Relaxed structures from a DFT study of the Σ13 (510)[001] symmetric tilt grain boundary in bcc Mo

They can include metastable forms and reference structures, such as a clean host or a free molecule. Learned potentials proposed many of the starting structures, and made any amorphous part.

One form of the boundary (Mo40), relaxed in r2SCAN:
{"group": "Cmcm", "cell": {"a": 3.151, "b": 16.066, "c": 25.146}, "sites": [["Mo", "4c", 0, 0.3284, 0.25], ["Mo", "4c", 0, 0.4754, 0.75], ["Mo", "8f", 0, 0.0198, 0.5618], ["Mo", "8f", 0, 0.06, 0.6862], ["Mo", "8f", 0, 0.1392, 0.1995], ["Mo", "8f", 0, 0.1744, 0.0836], ["Mo", "8f", 0, 0.2118, 0.5383], ["Mo", "8f", 0, 0.2459, 0.6627], ["Mo", "8f", 0, 0.3651, 0.113], ["Mo", "8f", 0, 0.4034, 0.5111], ["Mo", "8f", 0, 0.4429, 0.6315]]}

One form of the boundary (Mo42), relaxed in r2SCAN:
{"group": "Cmcm", "cell": {"a": 3.151, "b": 16.066, "c": 26.383}, "sites": [["Mo", "4a", 0, 0, 0], ["Mo", "4c", 0, 0.0753, 0.75], ["Mo", "4c", 0, 0.1206, 0.25], ["Mo", "8f", 0, 0.0388, 0.619], ["Mo", "8f", 0, 0.1531, 0.1372], ["Mo", "8f", 0, 0.192, 0.023], ["Mo", "8f", 0, 0.2294, 0.5919], ["Mo", "8f", 0, 0.2649, 0.7019], ["Mo", "8f", 0, 0.3504, 0.1669], ["Mo", "8f", 0, 0.3848, 0.048], ["Mo", "8f", 0, 0.4238, 0.5703], ["Mo", "8f", 0, 0.4641, 0.6891]]}

The boundary's supercell (Mo126), relaxed in r2SCAN:
126
Lattice="4.7262 8.0329 0 -4.7262 8.0329 0 0 0 26.3832" pbc="T T T"
Mo -0.001 1.851 0.051
Mo -1.577 9.884 0.051
Mo 1.574 9.884 0.051
Mo -1.577 6.807 0.643
Mo 1.574 6.807 0.643
Mo -0.002 14.84 0.643
Mo -1.577 3.683 1.21
Mo 1.574 3.683 1.21
Mo -0.002 11.716 1.21
Mo -3.152 8.656 1.928
Mo -0.001 8.656 1.928
Mo 3.15 8.656 1.928
Mo -3.152 5.572 2.399
Mo -0.001 5.572 2.399
Mo 3.149 5.572 2.4
Mo -0.001 2.401 3.195
Mo -1.577 10.434 3.196
Mo 1.574 10.434 3.196
Mo -1.576 7.452 3.775
Mo 1.575 7.452 3.775
Mo 0 15.485 3.775
Mo -1.577 4.254 4.111
Mo 1.574 4.254 4.112
Mo -0.001 12.287 4.111
Mo -3.15 6.088 5.38
Mo 0.001 6.088 5.38
Mo 3.151 6.088 5.38
Mo -3.15 9.236 5.38
Mo 0.001 9.236 5.379
Mo 3.151 9.236 5.381
Mo -1.573 4.252 6.649
Mo 0.002 12.285 6.65
Mo 1.578 4.252 6.651
Mo -1.574 7.451 6.986
Mo 1.577 7.451 6.986
Mo 0.001 15.484 6.986
Mo 0.002 2.4 7.565
Mo -1.573 10.432 7.566
Mo 1.578 10.433 7.565
Mo -3.149 5.571 8.361
Mo 0.002 5.571 8.361
Mo 3.153 5.571 8.361
Mo -3.149 8.654 8.833
Mo 0.002 8.654 8.833
Mo 3.153 8.654 8.833
Mo -1.573 3.682 9.551
Mo 1.577 3.682 9.551
Mo 0.002 11.715 9.551
Mo -1.573 6.805 10.118
Mo 1.577 6.805 10.118
Mo 0.002 14.838 10.118
Mo 0.002 1.85 10.71
Mo -1.573 9.882 10.71
Mo 1.577 9.882 10.71
Mo 0.002 4.947 11.372
Mo -1.573 12.979 11.372
Mo 1.577 12.979 11.372
Mo -3.149 8.032 11.976
Mo 0.002 8.032 11.976
Mo 3.153 8.032 11.976
Mo -1.574 3.085 12.58
Mo 1.577 3.085 12.58
Mo 0.002 11.118 12.58
Mo -1.574 6.182 13.242
Mo 1.577 6.182 13.242
Mo 0.001 14.215 13.242
Mo 0.002 1.226 13.834
Mo -1.574 9.259 13.834
Mo 1.577 9.259 13.834
Mo 0.002 4.35 14.401
Mo -1.574 12.382 14.402
Mo 1.577 12.382 14.401
Mo -3.15 7.41 15.119
Mo 0.001 7.41 15.119
Mo 3.152 7.41 15.119
Mo -3.149 10.494 15.591
Mo 0.001 10.494 15.591
Mo 3.152 10.493 15.591
Mo -1.574 5.632 16.387
Mo 1.577 5.632 16.388
Mo 0.001 13.665 16.387
Mo 0 0.581 16.966
Mo -1.575 8.614 16.966
Mo 1.576 8.613 16.966
Mo 0.001 3.779 17.303
Mo -1.574 11.812 17.303
Mo 1.577 11.812 17.303
Mo -3.151 6.83 18.573
Mo -0.001 6.83 18.57
Mo 3.15 6.83 18.571
Mo -3.151 9.978 18.572
Mo -0.001 9.978 18.572
Mo 3.15 9.978 18.572
Mo -0.002 3.781 19.841
Mo -1.578 11.814 19.842
Mo 1.573 11.813 19.841
Mo -0.001 0.582 20.177
Mo -1.577 8.615 20.178
Mo 1.574 8.615 20.177
Mo -1.578 5.633 20.756
Mo 1.573 5.633 20.757
Mo -0.002 13.666 20.757
Mo -3.153 10.495 21.553
Mo -0.002 10.495 21.553
Mo 3.149 10.495 21.553
Mo -3.153 7.412 22.025
Mo -0.002 7.412 22.025
Mo 3.149 7.412 22.025
Mo -0.002 4.351 22.742
Mo -1.577 12.384 22.743
Mo 1.573 12.384 22.742
Mo -0.002 1.228 23.31
Mo -1.577 9.261 23.31
Mo 1.573 9.261 23.31
Mo -1.577 6.183 23.902
Mo 1.573 6.183 23.902
Mo -0.002 14.216 23.902
Mo -1.577 3.086 24.564
Mo 1.573 3.086 24.564
Mo -0.002 11.119 24.564
Mo -3.153 8.034 25.168
Mo -0.002 8.034 25.168
Mo 3.149 8.034 25.168
Mo -0.002 4.948 25.772
Mo -1.577 12.981 25.772
Mo 1.574 12.981 25.771

The cleaved cell (Mo42), relaxed in r2SCAN:
42
Lattice="3.1508 0 0 -1.5754 8.0329 0 0 0 39.3832" pbc="T T F"
Mo 1.574 4.223 7.116
Mo 1.574 7.392 7.726
Mo -0.001 2.546 8.145
Mo -0.001 5.592 8.738
Mo 1.574 0.606 9.346
Mo 1.574 3.695 10.021
Mo 1.574 6.801 10.673
Mo -0.001 1.843 11.233
Mo -0.001 4.951 11.841
Mo 1.574 0.001 12.484
Mo 1.574 3.094 13.08
Mo 1.574 6.186 13.757
Mo -0.001 1.231 14.337
Mo -0.001 4.35 14.893
Mo -0.001 7.412 15.621
Mo 1.574 2.463 16.093
Mo 1.574 5.63 16.887
Mo -0.001 0.581 17.471
Mo -0.001 3.778 17.807
Mo 1.574 1.942 19.075
Mo -0.001 6.834 19.08
Mo -0.001 3.777 20.347
Mo -0.001 0.579 20.681
Mo 1.574 5.628 21.266
Mo 1.574 2.46 22.054
Mo -0.001 7.408 22.527
Mo -0.001 4.344 23.256
Mo -0.001 1.224 23.814
Mo 1.574 6.18 24.411
Mo 1.574 3.094 25.08
Mo -0.001 8.026 25.651
Mo -0.001 4.945 26.293
Mo -0.001 1.853 26.914
Mo 1.574 6.79 27.531
Mo 1.574 3.693 28.162
Mo 1.574 0.615 28.719
Mo -0.001 5.541 29.36
Mo -0.001 2.449 30.049
Mo 1.574 7.43 30.644
Mo 1.574 4.39 31.238
Mo 1.574 1.199 31.668
Mo -0.001 6.076 32.267

The cleaved cell (Mo42), relaxed in r2SCAN:
42
Lattice="3.1508 0 0 -1.5754 8.0329 0 0 0 39.3832" pbc="T T F"
Mo -0.001 6.129 6.864
Mo 1.574 4.359 7.874
Mo 1.574 7.362 8.428
Mo -0.001 2.504 9.066
Mo -0.001 5.562 9.686
Mo 1.574 0.617 10.222
Mo 1.574 3.677 10.877
Mo 1.574 6.799 11.531
Mo -0.001 1.836 12.125
Mo -0.001 4.946 12.731
Mo -0.001 8.028 13.363
Mo 1.574 3.091 13.946
Mo 1.574 6.176 14.625
Mo -0.001 1.219 15.212
Mo -0.001 4.345 15.769
Mo -0.001 7.403 16.502
Mo 1.574 2.455 16.968
Mo 1.574 5.624 17.764
Mo -0.001 0.575 18.345
Mo -0.001 3.769 18.678
Mo 1.574 1.941 19.947
Mo -0.001 6.828 19.95
Mo -0.001 3.775 21.22
Mo -0.001 0.573 21.55
Mo 1.574 5.627 22.141
Mo 1.574 2.461 22.925
Mo -0.001 7.411 23.405
Mo -0.001 4.349 24.131
Mo -0.001 1.229 24.69
Mo 1.574 6.187 25.284
Mo 1.574 3.095 25.936
Mo -0.001 8.03 26.53
Mo -0.001 4.955 27.179
Mo -0.001 1.855 27.796
Mo 1.574 6.79 28.401
Mo 1.574 3.715 28.981
Mo 1.574 0.605 29.611
Mo -0.001 5.551 30.303
Mo -0.001 2.498 30.908
Mo 1.574 7.486 31.486
Mo 1.574 4.308 31.925
Mo 1.574 1.137 32.519
